Relaxed structures from a DFT study of one Cs atom on free-standing pristine monolayer 1T-ZrS2

They can include metastable forms and reference structures, such as a clean host or a free molecule. Learned potentials proposed many of the starting structures, and made any amorphous part.

A slab (CsS32Zr16, net moment 1 μB), relaxed in r2SCAN+rVV10:
49
Lattice="14.7135 0 0 -7.3568 12.7423 0 0 0 17" pbc="T T F"
S 11.969 2.689 5.747
S 8.309 9.025 5.748
S 6.463 12.228 5.733
S 0.973 2.696 5.765
S 4.649 2.687 5.79
S 8.288 2.689 5.803
S 6.47 5.838 5.804
S -0.884 5.861 5.799
S 2.799 5.855 5.811
S 10.137 5.855 5.807
S -2.725 9.049 5.799
S 0.954 9.047 5.787
S 4.626 9.028 5.767
S -4.539 12.24 5.764
S -0.888 12.243 5.81
S 2.772 12.237 5.764
Zr -0.883 1.635 7.128
Zr -6.384 11.163 7.131
Zr 4.618 11.164 7.149
Zr 2.82 1.629 7.201
Zr 10.129 1.627 7.198
Zr -2.726 4.807 7.233
Zr 0.957 4.809 7.242
Zr -4.559 7.981 7.231
Zr -0.884 7.986 7.232
Zr 2.792 7.982 7.234
Zr 6.472 7.961 7.201
Zr -2.715 11.169 7.239
Zr 0.949 11.171 7.233
Zr 6.474 1.614 7.266
Zr 4.633 4.803 7.267
Zr 8.313 4.802 7.268
S 0.945 0.548 8.637
S 12.003 0.551 8.632
S 6.477 10.124 8.634
S 4.618 0.553 8.685
S 8.333 0.554 8.696
S -0.884 3.704 8.657
S 2.787 3.724 8.687
S 6.476 3.74 8.708
S 10.164 3.725 8.684
S -2.725 6.924 8.692
S 0.958 6.924 8.686
S 4.644 6.942 8.697
S 8.307 6.942 8.684
S -4.59 10.128 8.656
S -0.883 10.113 8.685
S 2.823 10.127 8.661
Cs 6.479 12.248 11.267

A slab (CsS32Zr16, net moment 1 μB), relaxed in r2SCAN+rVV10:
49
Lattice="14.7135 0 0 -7.3568 12.7423 0 0 0 17" pbc="T T F"
S 0.918 2.661 5.742
S -2.759 9.027 5.743
S 4.595 9.028 5.743
S 8.276 8.998 5.716
S -4.574 12.232 5.707
S 6.412 12.234 5.71
S 4.627 2.665 5.789
S 8.275 2.659 5.808
S 11.925 2.666 5.788
S -0.931 5.838 5.776
S 2.768 5.839 5.779
S 6.446 5.816 5.783
S 10.105 5.816 5.786
S 0.919 9.04 5.779
S -0.901 12.239 5.784
S 2.738 12.239 5.779
Zr 8.274 11.148 7.042
Zr 2.771 1.607 7.171
Zr 13.778 1.608 7.172
Zr -2.759 4.779 7.234
Zr 0.918 4.782 7.204
Zr 4.593 4.778 7.234
Zr 6.427 7.941 7.173
Zr 10.12 7.944 7.174
Zr -0.919 7.963 7.204
Zr 2.754 7.964 7.205
Zr 0.917 11.147 7.23
Zr -2.739 11.156 7.17
Zr 4.574 11.156 7.169
Zr 6.442 1.597 7.263
Zr 10.107 1.596 7.261
Zr 8.275 4.771 7.262
S 0.917 0.497 8.6
S -4.628 10.103 8.602
S 6.462 10.103 8.602
S 4.565 0.511 8.669
S 8.274 0.516 8.696
S 11.983 0.511 8.669
S -0.915 3.698 8.654
S 2.749 3.698 8.657
S 6.424 3.719 8.7
S 10.123 3.719 8.702
S -2.771 6.915 8.652
S 0.918 6.9 8.663
S 4.605 6.915 8.653
S 8.274 6.935 8.671
S -0.939 10.087 8.655
S 2.773 10.087 8.653
Cs 8.266 11.141 11.293

A slab (CsS32Zr16, net moment 1 μB), relaxed in r2SCAN+rVV10:
49
Lattice="14.7135 0 0 -7.3568 12.7423 0 0 0 17" pbc="T T F"
Cs 0.929 0.538 5.732
S 4.574 2.644 8.34
S 11.989 2.644 8.347
S 8.282 2.658 8.315
S -0.908 5.831 8.32
S 2.752 5.829 8.305
S 6.442 5.848 8.318
S 10.123 5.847 8.311
S -2.765 9.045 8.316
S 0.923 9.032 8.294
S 4.613 9.045 8.314
S 8.281 9.065 8.346
S -0.934 12.216 8.306
S 2.782 12.22 8.318
S 0.921 2.648 8.368
S -4.603 12.221 8.37
S 6.454 12.224 8.363
Zr -0.917 7.969 9.737
Zr 2.768 7.971 9.735
Zr 0.924 11.155 9.733
Zr 6.452 1.6 9.766
Zr 10.114 1.6 9.766
Zr -2.758 4.79 9.768
Zr 0.925 4.814 9.803
Zr 4.606 4.786 9.762
Zr 8.282 4.786 9.773
Zr -4.588 7.967 9.769
Zr 6.44 7.96 9.767
Zr -2.731 11.147 9.804
Zr 4.581 11.144 9.799
Zr -0.928 1.612 9.872
Zr 2.778 1.607 9.858
Zr 8.282 11.135 9.866
S 4.627 0.532 11.241
S 8.287 0.527 11.192
S 11.94 0.528 11.24
S 2.776 3.744 11.234
S 6.444 3.722 11.212
S 10.127 3.723 11.203
S -2.737 6.916 11.196
S 0.93 6.932 11.202
S 4.599 6.914 11.191
S 8.285 6.909 11.207
S -0.887 10.083 11.197
S 2.75 10.083 11.21
S 6.429 10.077 11.235
S 0.937 0.54 11.268
S -0.911 3.746 11.254
S -4.57 10.082 11.253
